Relaxed structures from a DFT study of As on Si's site at the C core of the basal 90° Shockley partial in SiC (P63mc)

They can include metastable forms and reference structures, such as a clean host or a free molecule. Learned potentials proposed many of the starting structures, and made any amorphous part.

The defect in the dipole's cell (AsC448Si447, charge -1), relaxed in r2SCAN:
896
Lattice="19.5527 -20.1928 -1.5565 17.7566 20.1928 1.5522 0 0 12.3107" pbc="T T T"
Si 8.982 -2.399 -0.171
C 17.573 -17.966 -0.023
Si 19.366 -17.344 -0.021
C 19.45 -15.449 -0.019
Si 15.937 -14.797 -0.017
Si 21.241 -14.824 -0.02
C 15.969 -12.907 -0.015
C 21.281 -12.92 -0.017
Si 14.205 -12.278 -0.013
Si 19.511 -12.289 -0.016
Si 24.85 -12.311 -0.02
C 14.206 -10.406 -0.012
C 19.521 -10.396 -0.013
C 24.865 -10.397 -0.015
Si 12.431 -9.796 -0.013
Si 17.743 -9.767 -0.011
Si 23.084 -9.756 -0.013
Si 28.432 -9.763 -0.015
C 12.418 -7.926 -0.017
C 17.724 -7.875 -0.008
C 23.077 -7.844 -0.009
C 28.442 -7.832 -0.009
Si 8.883 -7.339 -0.026
Si 14.176 -7.288 -0.009
Si 19.492 -7.242 -0.008
Si 24.859 -7.198 -0.009
Si 30.235 -7.207 -0.018
C 8.89 -5.487 -0.046
C 14.141 -5.414 -0.005
C 19.441 -5.352 -0.005
C 24.831 -5.286 -0.003
C 30.26 -5.29 -0.023
Si 10.653 -4.895 -0.009
Si 5.414 -4.79 -0.024
Si 15.882 -4.752 -0.003
Si 21.204 -4.706 -0.007
Si 32.082 -4.691 -0.016
Si 26.619 -4.619 0.03
C 10.667 -3.07 0.003
C 5.49 -2.918 -0.03
C 15.788 -2.861 0.003
C 21.091 -2.811 -0.009
C 32.161 -2.785 -0.022
Si 14.003 -2.26 0.007
Si 3.783 -2.223 -0.016
Si 19.271 -2.198 -0.001
Si 24.643 -2.115 0.012
Si 30.374 -2.109 -0.033
C 13.805 -0.373 0.02
C 3.93 -0.33 -0.024
C 19.061 -0.313 0.002
C 35.998 -0.304 -0.017
Si 5.773 0.253 0.035
C 26.564 -2.684 0.09
Si 12.014 0.224 0.061
Si 27.167 0.538 0.369
As 9.307 0.161 1.327
C 8.11 -2.947 1.42
Si 25.077 0.536 1.404
C 20.224 -17.978 1.521
C 22.114 -15.464 1.52
C 16.802 -15.433 1.52
Si 23.916 -14.851 1.517
Si 18.582 -14.809 1.519
C 13.324 -12.885 1.526
C 18.621 -12.912 1.522
C 23.951 -12.936 1.52
Si 16.856 -12.283 1.523
Si 22.177 -12.295 1.522
C 11.549 -10.413 1.527
C 16.861 -10.4 1.526
C 22.191 -10.393 1.525
C 27.539 -10.409 1.524
Si 9.772 -9.805 1.525
Si 15.085 -9.78 1.528
Si 20.409 -9.762 1.527
Si 25.76 -9.755 1.524
C 9.768 -7.942 1.515
C 15.067 -7.898 1.529
C 20.393 -7.862 1.53
C 25.763 -7.832 1.529
Si 11.537 -7.336 1.527
Si 16.827 -7.258 1.531
Si 22.168 -7.226 1.53
Si 27.549 -7.189 1.534
C 11.527 -5.486 1.53
C 6.273 -5.431 1.512
C 16.778 -5.374 1.536
C 22.121 -5.331 1.533
C 27.557 -5.268 1.546
Si 8.043 -4.821 1.48
Si 13.254 -4.797 1.534
Si 18.53 -4.727 1.535
Si 23.894 -4.676 1.534
Si 29.385 -4.657 1.53
C 2.893 -2.86 1.527
C 13.196 -2.91 1.544
C 18.418 -2.834 1.538
C 23.778 -2.781 1.536
C 29.453 -2.76 1.53
Si 11.424 -2.342 1.539
Si 6.391 -2.24 1.49
Si 16.614 -2.219 1.548
Si 21.941 -2.174 1.535
Si 33.116 -2.174 1.521
C 6.488 -0.435 1.501
C 1.327 -0.314 1.537
C 21.694 -0.292 1.533
C 33.353 -0.282 1.494
Si 3.143 0.298 1.538
Si 19.894 0.328 1.544
Si 35.155 0.335 1.514
Si 29.922 0.393 1.52
C 8.938 2.134 1.455
C 3.343 2.196 1.534
C 19.724 2.221 1.546
Si 10.751 2.747 1.535
Si 5.172 2.796 1.526
Si 21.467 2.867 1.542
Si 31.854 2.893 1.538
C 5.24 4.704 1.53
C 10.681 4.653 1.539
C 16.064 4.709 1.546
C 21.394 4.751 1.546
C 31.918 4.778 1.539
Si 7.048 5.303 1.516
Si 12.464 5.309 1.545
Si 17.834 5.354 1.545
Si 28.423 5.458 1.546
C 7.075 7.229 1.531
C 12.441 7.222 1.544
C 17.797 7.251 1.544
C 23.118 7.285 1.547
C 28.424 7.321 1.542
Si 10.652 7.849 1.541
Si 16.011 7.868 1.545
Si 21.341 7.892 1.545
Si 26.649 7.918 1.548
C 10.657 9.77 1.543
C 16.007 9.764 1.544
C 21.33 9.77 1.542
C 26.643 9.777 1.54
Si 14.229 10.401 1.544
Si 19.56 10.401 1.542
Si 24.868 10.391 1.541
C 14.252 12.308 1.545
C 19.575 12.291 1.541
C 24.868 12.258 1.535
Si 16.042 12.93 1.543
Si 21.352 12.91 1.538
C 16.096 14.824 1.543
C 21.393 14.788 1.536
Si 17.895 15.453 1.542
C 18.002 17.348 1.543
Si 16.254 17.994 1.543
Si 27.661 -2.094 1.605
C 11.236 -0.445 1.556
C 16.394 -0.334 1.563
Si 14.561 0.274 1.594
C 14.376 2.17 1.559
C 30.079 2.287 1.555
C 24.908 2.387 1.551
Si 16.147 2.816 1.552
Si 26.659 2.992 1.6
C 26.662 4.847 1.572
Si 23.145 5.407 1.551
C 28.152 -0.24 1.735
C 8.966 -0.566 2.946
Si 8.887 -7.33 3.048
C 8.895 -5.472 3.03
Si 8.935 -2.357 2.992
Si 24.684 -2.119 3.044
C 30.815 -0.25 3.01
C 24.41 -0.236 3.001
Si 5.824 0.24 3.036
Si 32.558 0.359 3.045
Si 7.916 2.72 3.021
C 7.951 4.646 3.04
C 17.567 -17.964 3.056
Si 19.361 -17.341 3.056
C 19.447 -15.446 3.058
Si 15.946 -14.783 3.061
Si 21.238 -14.822 3.057
C 15.975 -12.899 3.063
C 21.279 -12.918 3.059
Si 14.208 -12.28 3.066
Si 19.509 -12.288 3.062
Si 24.852 -12.311 3.057
C 14.208 -10.409 3.067
C 19.52 -10.396 3.065
C 24.866 -10.397 3.063
Si 12.433 -9.799 3.066
Si 17.742 -9.768 3.067
Si 23.084 -9.756 3.064
Si 28.432 -9.761 3.065
C 12.423 -7.935 3.065
C 17.722 -7.876 3.07
C 23.077 -7.844 3.068
C 28.442 -7.831 3.074
Si 14.176 -7.289 3.068
Si 19.49 -7.242 3.07
Si 24.859 -7.199 3.068
Si 30.235 -7.207 3.074
C 14.141 -5.414 3.073
C 19.438 -5.353 3.073
C 24.833 -5.289 3.069
C 30.262 -5.29 3.082
Si 10.654 -4.863 3.063
Si 5.429 -4.779 3.055
Si 15.879 -4.749 3.076
Si 21.202 -4.708 3.072
Si 32.088 -4.698 3.07
Si 26.622 -4.621 3.075
C 10.661 -3.014 3.08
C 5.525 -2.903 3.052
C 15.779 -2.857 3.085
C 21.083 -2.816 3.072
C 32.18 -2.804 3.072
C 26.572 -2.688 3.077
Si 13.985 -2.251 3.097
Si 3.807 -2.224 3.062
Si 19.266 -2.199 3.078
Si 30.411 -2.113 3.066
C 13.692 -0.375 3.149
C 3.978 -0.334 3.089
C 19.047 -0.316 3.076
C 35.991 -0.302 3.065
Si 0.497 0.321 3.079
Si 17.244 0.308 3.091
Si 22.554 0.361 3.051
C 6.065 2.15 3.054
C 11.639 2.1 3.106
C 17.068 2.202 3.087
C 22.353 2.248 3.083
C 32.705 2.254 3.07
C 27.523 2.377 3.146
Si 2.484 2.829 3.077
Si 13.438 2.762 3.1
Si 18.821 2.843 3.082
Si 24.068 2.931 3.101
Si 34.481 2.87 3.068
Si 29.273 2.998 3.089
C 13.369 4.669 3.087
C 18.739 4.73 3.083
C 24.028 4.802 3.101
C 29.297 4.85 3.08
Si 9.755 5.275 3.076
Si 15.15 5.328 3.086
Si 20.498 5.376 3.083
Si 25.78 5.447 3.106
Si 31.067 5.435 3.078
C 9.756 7.206 3.079
C 15.119 7.234 3.083
C 20.462 7.265 3.083
C 25.768 7.312 3.091
Si 7.976 7.861 3.073
Si 13.331 7.857 3.084
Si 18.682 7.88 3.082
Si 23.993 7.909 3.086
Si 29.309 7.918 3.081
C 13.331 9.765 3.083
C 18.673 9.768 3.081
C 23.985 9.775 3.08
Si 11.553 10.417 3.082
Si 16.9 10.401 3.081
Si 22.215 10.402 3.079
C 11.569 12.342 3.084
C 16.921 12.299 3.081
C 22.225 12.282 3.076
Si 13.368 12.95 3.082
Si 18.704 12.925 3.08
Si 24 12.892 3.072
C 18.758 14.813 3.079
C 13.412 14.85 3.081
Si 20.547 15.442 3.076
Si 15.223 15.467 3.081
C 15.325 17.365 3.08
Si 18.914 17.984 3.083
Si 11.749 0.184 3.217
Si 27.872 0.564 3.44
Si 8.408 0.219 4.424
C 8.094 -3.003 4.532
Si 29.965 0.539 4.468
C 20.221 -17.975 4.592
Si 22.031 -17.357 4.593
C 22.112 -15.459 4.594
C 16.799 -15.435 4.599
Si 18.579 -14.809 4.598
Si 23.914 -14.847 4.59
C 13.321 -12.892 4.605
C 18.62 -12.912 4.601
C 23.95 -12.934 4.595
Si 16.855 -12.282 4.603
Si 22.176 -12.294 4.598
C 11.55 -10.414 4.605
C 16.86 -10.399 4.606
C 22.19 -10.392 4.602
C 27.538 -10.409 4.601
Si 9.774 -9.807 4.6
Si 15.085 -9.778 4.606
Si 20.409 -9.761 4.604
Si 25.76 -9.753 4.602
C 9.769 -7.947 4.588
C 15.066 -7.895 4.609
C 20.395 -7.86 4.608
C 25.761 -7.829 4.607
Si 11.536 -7.335 4.601
Si 16.826 -7.258 4.61
Si 22.171 -7.222 4.607
Si 27.545 -7.179 4.613
C 11.525 -5.481 4.604
C 6.269 -5.448 4.591
C 16.777 -5.374 4.614
C 22.128 -5.325 4.609
C 27.535 -5.244 4.624
Si 8.038 -4.857 4.57
Si 13.258 -4.805 4.616
Si 18.529 -4.727 4.613
Si 23.905 -4.669 4.607
Si 29.339 -4.606 4.607
C 2.898 -2.857 4.603
C 13.205 -2.926 4.635
C 18.417 -2.835 4.617
C 23.811 -2.766 4.599
C 29.335 -2.632 4.602
Si 6.412 -2.27 4.586
Si 16.615 -2.219 4.624
Si 21.952 -2.172 4.604
Si 33.126 -2.175 4.602
C 6.613 -0.377 4.648
C 1.353 -0.313 4.624
C 16.407 -0.334 4.63
C 21.694 -0.292 4.581
C 33.353 -0.283 4.599
Si 3.184 0.3 4.635
Si 14.588 0.278 4.646
Si 19.892 0.328 4.604
Si 35.152 0.337 4.606
Si 25.118 0.387 4.6
C 8.791 2.099 4.553
C 3.361 2.194 4.62
C 14.393 2.174 4.633
C 19.719 2.221 4.619
C 24.955 2.286 4.632
C 30.136 2.39 4.617
Si 10.672 2.679 4.622
Si 5.198 2.779 4.613
Si 16.155 2.82 4.626
Si 21.46 2.867 4.619
Si 31.887 2.936 4.611
C 10.653 4.619 4.622
C 5.251 4.691 4.612
C 16.069 4.711 4.623
C 21.392 4.752 4.622
C 26.66 4.834 4.648
C 31.937 4.807 4.614
Si 7.058 5.296 4.598
Si 12.448 5.29 4.623
Si 17.837 5.356 4.622
Si 23.138 5.42 4.627
Si 28.423 5.447 4.629
C 7.077 7.225 4.609
C 12.434 7.213 4.621
C 17.798 7.252 4.621
C 23.114 7.293 4.624
C 28.424 7.315 4.622
Si 10.651 7.852 4.618
Si 16.012 7.869 4.621
Si 21.339 7.896 4.621
Si 26.65 7.917 4.626
C 10.657 9.772 4.62
C 16.007 9.765 4.62
C 21.329 9.773 4.618
C 26.644 9.775 4.617
Si 14.23 10.403 4.62
Si 19.56 10.403 4.619
Si 24.87 10.393 4.616
C 14.252 12.311 4.621
C 19.577 12.293 4.618
C 24.872 12.263 4.61
Si 16.043 12.932 4.62
Si 21.355 12.914 4.615
C 16.097 14.825 4.619
C 21.402 14.795 4.613
Si 17.896 15.455 4.618
C 18.002 17.351 4.621
Si 16.253 17.995 4.62
Si 11.435 -2.385 4.655
Si 27.38 -2.065 4.672
Si 26.666 2.974 4.674
C 26.892 -0.233 4.798
C 11.041 -0.56 4.905
C 9.499 -0.553 5.665
Si 8.986 -2.383 6.02
C 17.569 -17.965 6.129
Si 19.361 -17.34 6.13
C 19.448 -15.446 6.134
Si 15.936 -14.797 6.138
Si 21.237 -14.82 6.133
C 15.969 -12.907 6.141
C 21.28 -12.917 6.136
Si 14.205 -12.278 6.142
Si 19.51 -12.287 6.139
Si 24.85 -12.307 6.134
C 14.206 -10.407 6.144
C 19.52 -10.395 6.142
C 24.865 -10.395 6.14
Si 12.431 -9.796 6.146
Si 17.743 -9.766 6.144
Si 23.083 -9.754 6.142
Si 28.432 -9.762 6.141
C 12.418 -7.927 6.146
C 17.723 -7.874 6.147
C 23.077 -7.843 6.146
C 28.442 -7.832 6.146
Si 8.887 -7.353 6.125
Si 14.175 -7.287 6.15
Si 19.492 -7.241 6.147
Si 24.859 -7.198 6.147
Si 30.235 -7.207 6.138
C 8.898 -5.51 6.106
C 30.26 -5.29 6.132
Si 5.419 -4.798 6.125
Si 21.204 -4.706 6.148
Si 32.081 -4.691 6.139
C 5.505 -2.913 6.118
C 21.09 -2.811 6.146
C 32.159 -2.785 6.132
Si 3.799 -2.231 6.146
Si 30.373 -2.109 6.122
C 24.233 -0.261 6.104
C 36.001 -0.303 6.136
C 30.635 -0.217 6.074
Si 0.492 0.323 6.147
Si 22.49 0.352 6.13
Si 32.489 0.37 6.116
C 32.692 2.256 6.148
Si 7.946 2.73 6.12
Si 34.475 2.867 6.148
C 7.953 4.653 6.141
Si 23.997 12.881 6.149
C 14.14 -5.412 6.158
C 19.441 -5.351 6.15
C 24.831 -5.285 6.152
Si 10.653 -4.896 6.151
Si 15.881 -4.751 6.156
Si 26.619 -4.619 6.185
C 10.666 -3.07 6.176
C 15.787 -2.86 6.167
C 26.564 -2.684 6.245
Si 14.001 -2.257 6.175
Si 19.27 -2.198 6.153
Si 24.643 -2.115 6.167
C 13.798 -0.37 6.201
C 4.047 -0.339 6.201
C 19.059 -0.313 6.156
Si 5.928 0.246 6.235
Si 17.242 0.309 6.17
C 6.091 2.148 6.176
C 11.688 2.115 6.163
C 17.067 2.203 6.168
C 22.344 2.247 6.153
C 27.511 2.354 6.225
Si 13.461 2.788 6.164
Si 18.822 2.841 6.162
Si 24.063 2.936 6.154
Si 29.265 2.946 6.172
C 13.38 4.685 6.163
C 18.739 4.73 6.161
C 24.026 4.804 6.158
C 29.29 4.819 6.166
Si 9.756 5.282 6.154
Si 15.157 5.336 6.161
Si 20.499 5.375 6.161
Si 25.78 5.444 6.18
Si 31.061 5.423 6.156
C 9.757 7.212 6.157
C 15.123 7.239 6.16
C 20.463 7.264 6.16
C 25.768 7.311 6.167
Si 7.976 7.863 6.151
Si 13.333 7.857 6.158
Si 18.682 7.881 6.16
Si 23.993 7.908 6.162
Si 29.309 7.918 6.159
C 13.333 9.764 6.158
C 18.673 9.768 6.158
C 23.985 9.774 6.156
Si 11.555 10.413 6.159
Si 16.9 10.401 6.159
Si 22.214 10.399 6.156
C 11.575 12.331 6.162
C 16.921 12.299 6.158
C 22.222 12.278 6.153
Si 13.37 12.947 6.162
Si 18.705 12.924 6.156
C 13.417 14.847 6.163
C 18.759 14.813 6.155
Si 20.549 15.442 6.152
Si 15.226 15.466 6.159
C 15.332 17.363 6.16
Si 18.919 17.985 6.159
Si 12.001 0.216 6.266
Si 27.167 0.538 6.525
Si 9.426 0.202 7.423
C 8.075 -3.035 7.545
Si 8.034 -4.878 7.624
C 33.349 -0.282 7.645
Si 25.077 0.536 7.559
C 8.967 2.1 7.601
C 20.214 -17.976 7.669
Si 22.023 -17.355 7.669
C 22.109 -15.458 7.671
C 16.802 -15.433 7.676
Si 18.581 -14.809 7.674
Si 23.911 -14.843 7.667
C 13.324 -12.885 7.682
C 18.621 -12.912 7.677
C 23.949 -12.932 7.673
Si 16.856 -12.283 7.679
Si 22.175 -12.293 7.676
C 11.549 -10.415 7.684
C 16.861 -10.4 7.682
C 22.19 -10.392 7.68
C 27.539 -10.408 7.679
Si 9.773 -9.808 7.682
Si 15.086 -9.78 7.684
Si 20.408 -9.761 7.682
Si 25.76 -9.754 7.68
C 9.768 -7.946 7.673
C 15.068 -7.898 7.686
C 20.393 -7.862 7.685
C 25.762 -7.831 7.684
Si 11.534 -7.33 7.689
Si 16.828 -7.259 7.687
Si 22.169 -7.225 7.685
Si 27.549 -7.189 7.69
C 6.259 -5.453 7.667
C 11.518 -5.472 7.698
C 16.78 -5.374 7.693
C 22.122 -5.33 7.688
C 27.557 -5.268 7.701
Si 13.248 -4.792 7.695
Si 18.532 -4.727 7.691
Si 23.894 -4.676 7.689
Si 29.385 -4.657 7.686
C 2.888 -2.868 7.677
C 13.18 -2.902 7.713
C 18.422 -2.834 7.694
C 23.778 -2.781 7.691
C 29.453 -2.76 7.685
Si 6.376 -2.353 7.671
Si 11.407 -2.316 7.706
Si 16.619 -2.218 7.704
Si 21.942 -2.174 7.689
Si 33.114 -2.175 7.674
C 1.329 -0.314 7.684
C 16.403 -0.332 7.722
C 21.695 -0.292 7.687
Si 3.14 0.305 7.692
Si 19.896 0.329 7.698
Si 35.148 0.336 7.663
Si 29.922 0.393 7.675
C 3.34 2.2 7.688
C 14.384 2.177 7.717
C 19.724 2.221 7.7
C 30.078 2.287 7.71
C 24.908 2.387 7.707
Si 5.172 2.799 7.685
Si 10.751 2.755 7.689
Si 16.153 2.821 7.707
Si 21.467 2.867 7.696
Si 31.854 2.892 7.693
C 5.24 4.704 7.685
C 10.687 4.661 7.697
C 16.067 4.712 7.702
C 21.395 4.751 7.701
C 26.662 4.847 7.728
C 31.918 4.778 7.694
Si 7.049 5.31 7.672
Si 12.467 5.314 7.701
Si 17.836 5.356 7.7
Si 23.145 5.407 7.706
Si 28.423 5.457 7.701
C 7.074 7.234 7.687
C 12.443 7.226 7.699
C 17.798 7.252 7.699
C 23.118 7.285 7.702
C 28.424 7.321 7.697
Si 10.653 7.852 7.697
Si 16.012 7.87 7.699
Si 21.341 7.892 7.699
Si 26.65 7.917 7.703
C 10.657 9.772 7.699
C 16.007 9.765 7.698
C 21.33 9.769 7.695
C 26.644 9.776 7.695
Si 14.23 10.401 7.699
Si 19.56 10.401 7.696
Si 24.868 10.388 7.694
C 14.252 12.308 7.7
C 19.575 12.291 7.695
C 24.868 12.254 7.688
Si 16.043 12.93 7.698
Si 21.353 12.908 7.692
C 16.097 14.824 7.697
C 21.396 14.788 7.689
Si 17.895 15.453 7.695
C 18.003 17.347 7.695
Si 16.255 17.995 7.696
Si 27.661 -2.094 7.761
C 11.182 -0.425 7.801
Si 14.581 0.283 7.75
Si 26.659 2.992 7.756
C 6.743 -0.518 7.881
C 28.152 -0.24 7.891
C 8.263 -0.527 8.644
Si 8.805 -2.358 9.086
Si 7.931 2.716 9.142
C 17.567 -17.965 9.211
Si 19.36 -17.342 9.211
C 19.447 -15.447 9.213
Si 15.947 -14.784 9.216
Si 21.236 -14.821 9.212
C 15.976 -12.899 9.219
C 21.279 -12.918 9.215
Si 14.207 -12.28 9.222
Si 19.509 -12.288 9.217
Si 24.851 -12.311 9.212
C 14.208 -10.409 9.223
C 19.52 -10.396 9.221
C 24.866 -10.397 9.218
Si 12.433 -9.799 9.222
Si 17.742 -9.768 9.222
Si 23.084 -9.756 9.22
Si 28.432 -9.762 9.221
C 12.423 -7.933 9.221
C 17.724 -7.876 9.225
C 23.077 -7.844 9.223
C 28.442 -7.831 9.229
Si 8.885 -7.339 9.206
Si 14.177 -7.288 9.223
Si 19.491 -7.242 9.225
Si 24.859 -7.2 9.223
Si 30.235 -7.207 9.23
C 8.882 -5.483 9.187
C 14.142 -5.413 9.227
C 19.44 -5.353 9.229
C 24.833 -5.289 9.225
C 30.262 -5.29 9.237
Si 5.411 -4.811 9.215
Si 10.621 -4.836 9.216
Si 15.881 -4.749 9.232
Si 21.203 -4.708 9.227
Si 32.088 -4.698 9.225
Si 26.623 -4.621 9.23
C 5.491 -2.936 9.214
C 10.578 -2.944 9.23
C 15.782 -2.856 9.24
C 21.086 -2.816 9.228
C 32.18 -2.804 9.227
C 26.572 -2.688 9.233
Si 3.779 -2.244 9.217
Si 19.27 -2.199 9.233
Si 24.684 -2.119 9.2
Si 30.411 -2.113 9.221
C 3.947 -0.345 9.23
C 19.054 -0.315 9.231
C 30.814 -0.25 9.165
C 35.977 -0.302 9.211
C 24.41 -0.236 9.156
Si 0.475 0.323 9.219
Si 17.256 0.311 9.246
Si 22.554 0.361 9.206
Si 32.558 0.359 9.2
C 6.053 2.137 9.207
C 17.072 2.205 9.243
C 22.353 2.248 9.238
C 32.704 2.254 9.225
Si 18.825 2.845 9.238
Si 34.48 2.869 9.222
Si 29.273 2.998 9.245
C 7.948 4.642 9.192
C 13.376 4.681 9.243
C 18.74 4.732 9.238
C 29.297 4.849 9.236
Si 9.753 5.276 9.228
Si 15.155 5.334 9.242
Si 20.499 5.376 9.238
Si 31.068 5.434 9.233
C 9.755 7.207 9.235
C 15.121 7.239 9.239
C 20.463 7.265 9.237
C 25.768 7.312 9.246
Si 7.975 7.862 9.229
Si 13.331 7.858 9.24
Si 18.683 7.881 9.237
Si 23.993 7.907 9.241
Si 29.309 7.916 9.237
C 13.332 9.766 9.239
C 18.673 9.767 9.235
C 23.984 9.772 9.234
Si 11.553 10.417 9.238
Si 16.899 10.4 9.236
Si 22.212 10.395 9.234
C 11.569 12.342 9.24
C 16.92 12.298 9.236
C 22.219 12.273 9.231
Si 13.367 12.95 9.237
Si 18.703 12.921 9.234
Si 23.993 12.874 9.226
C 13.411 14.85 9.236
C 18.755 14.809 9.233
Si 20.543 15.433 9.229
Si 15.223 15.466 9.235
C 15.323 17.364 9.232
Si 18.91 17.981 9.233
Si 13.992 -2.25 9.252
C 13.721 -0.367 9.31
Si 5.745 0.24 9.261
C 11.665 2.12 9.262
C 27.523 2.376 9.302
Si 13.453 2.781 9.257
Si 24.068 2.931 9.257
C 24.028 4.802 9.256
Si 25.78 5.446 9.262
Si 11.843 0.219 9.372
Si 27.872 0.564 9.596
Si 8.292 0.207 10.451
Si 29.966 0.539 10.624
C 20.22 -17.978 10.748
Si 22.029 -17.36 10.749
C 22.112 -15.461 10.749
Si 23.913 -14.847 10.746
C 9.767 -7.942 10.748
C 6.257 -5.46 10.75
C 11.515 -5.466 10.745
Si 8.018 -4.864 10.72
C 8.047 -3.008 10.67
C 21.696 -0.292 10.737
C 8.779 2.07 10.683
Si 7.053 5.292 10.748
C 16.801 -15.436 10.755
Si 18.581 -14.811 10.755
C 13.321 -12.892 10.76
C 18.621 -12.914 10.757
C 23.95 -12.934 10.75
Si 16.856 -12.283 10.759
Si 22.176 -12.294 10.754
C 11.549 -10.413 10.76
C 16.861 -10.4 10.761
C 22.19 -10.393 10.758
C 27.538 -10.41 10.756
Si 9.773 -9.805 10.758
Si 15.086 -9.778 10.761
Si 20.409 -9.761 10.76
Si 25.76 -9.754 10.758
C 15.068 -7.896 10.763
C 20.395 -7.86 10.763
C 25.761 -7.83 10.763
Si 11.532 -7.327 10.75
Si 16.828 -7.259 10.764
Si 22.171 -7.223 10.763
Si 27.545 -7.18 10.768
C 16.78 -5.374 10.768
C 22.128 -5.325 10.765
C 27.535 -5.244 10.78
Si 13.255 -4.805 10.766
Si 18.532 -4.727 10.768
Si 23.905 -4.669 10.762
Si 29.339 -4.606 10.762
C 2.881 -2.866 10.756
C 13.195 -2.926 10.776
C 18.421 -2.835 10.771
C 23.812 -2.766 10.755
C 29.336 -2.632 10.757
Si 11.426 -2.378 10.795
Si 6.362 -2.29 10.757
Si 16.622 -2.219 10.777
Si 21.953 -2.172 10.76
Si 33.126 -2.176 10.757
Si 27.38 -2.065 10.827
C 6.542 -0.396 10.801
C 1.308 -0.314 10.755
C 16.423 -0.332 10.784
C 33.352 -0.283 10.755
Si 3.111 0.305 10.766
Si 14.616 0.285 10.802
Si 19.894 0.328 10.761
Si 35.151 0.336 10.761
Si 25.117 0.387 10.755
C 3.339 2.199 10.759
C 14.401 2.179 10.788
C 19.72 2.221 10.776
C 24.955 2.285 10.788
C 30.137 2.389 10.773
Si 10.674 2.676 10.771
Si 5.175 2.795 10.758
Si 16.162 2.824 10.783
Si 21.461 2.867 10.774
Si 31.888 2.935 10.767
Si 26.666 2.973 10.829
C 10.648 4.615 10.774
C 5.242 4.7 10.758
C 16.072 4.714 10.779
C 21.392 4.753 10.777
C 26.66 4.833 10.803
C 31.937 4.807 10.77
Si 12.447 5.291 10.778
Si 17.839 5.358 10.778
Si 23.139 5.419 10.783
Si 28.423 5.447 10.785
C 7.077 7.223 10.763
C 12.433 7.213 10.776
C 17.799 7.253 10.776
C 23.114 7.293 10.78
C 28.424 7.313 10.778
Si 10.649 7.851 10.774
Si 16.013 7.87 10.777
Si 21.339 7.894 10.777
Si 26.65 7.916 10.782
C 10.657 9.771 10.776
C 16.007 9.765 10.776
C 21.328 9.77 10.774
C 26.644 9.775 10.774
Si 14.23 10.403 10.776
Si 19.558 10.4 10.775
Si 24.869 10.389 10.772
C 14.251 12.31 10.776
C 19.572 12.288 10.773
C 24.868 12.256 10.766
Si 16.042 12.931 10.775
Si 21.349 12.903 10.771
C 16.095 14.824 10.774
C 21.389 14.781 10.768
Si 17.893 15.452 10.772
C 17.996 17.348 10.77
Si 16.247 17.994 10.771
C 11.019 -0.545 10.992
C 26.892 -0.233 10.953
C 9.508 -0.629 11.555
C 30.637 -0.217 12.23
Si 7.903 2.706 12.25
C 24.233 -0.261 12.26
Si 0.487 0.321 12.305
Si 17.245 0.309 12.329
Si 22.49 0.351 12.287
Si 32.492 0.37 12.273
C 11.684 2.114 12.31
C 6.046 2.158 12.299
C 17.068 2.203 12.325
C 22.344 2.247 12.309
C 32.693 2.255 12.305
Si 13.461 2.79 12.318
Si 18.823 2.841 12.318
Si 24.063 2.936 12.31
Si 29.265 2.946 12.328
Si 34.477 2.866 12.305
C 7.946 4.636 12.29
C 13.379 4.685 12.317
C 18.74 4.73 12.317
C 24.026 4.804 12.314
C 29.29 4.819 12.322
Si 9.749 5.273 12.307
Si 15.157 5.336 12.316
Si 20.499 5.375 12.317
Si 25.78 5.444 12.335
Si 31.061 5.423 12.311
C 9.755 7.206 12.312
C 15.122 7.238 12.315
C 20.463 7.264 12.316
C 25.768 7.311 12.323
Si 7.974 7.86 12.306
Si 13.332 7.856 12.314
Si 18.682 7.88 12.316
Si 23.993 7.907 12.319
Si 29.308 7.919 12.314
C 13.333 9.763 12.314
C 18.673 9.767 12.315
C 23.984 9.773 12.313
Si 11.555 10.412 12.315
Si 16.899 10.4 12.315
Si 22.212 10.396 12.313
C 11.575 12.33 12.317
C 16.919 12.298 12.314
C 22.218 12.273 12.31
Si 13.37 12.947 12.317
Si 18.702 12.922 12.313
Si 23.992 12.873 12.307
C 13.417 14.846 12.318
C 18.753 14.81 12.311
Si 20.541 15.436 12.309
Si 15.226 15.466 12.315
C 15.331 17.363 12.315
Si 18.904 17.982 12.31
C 27.511 2.354 12.381
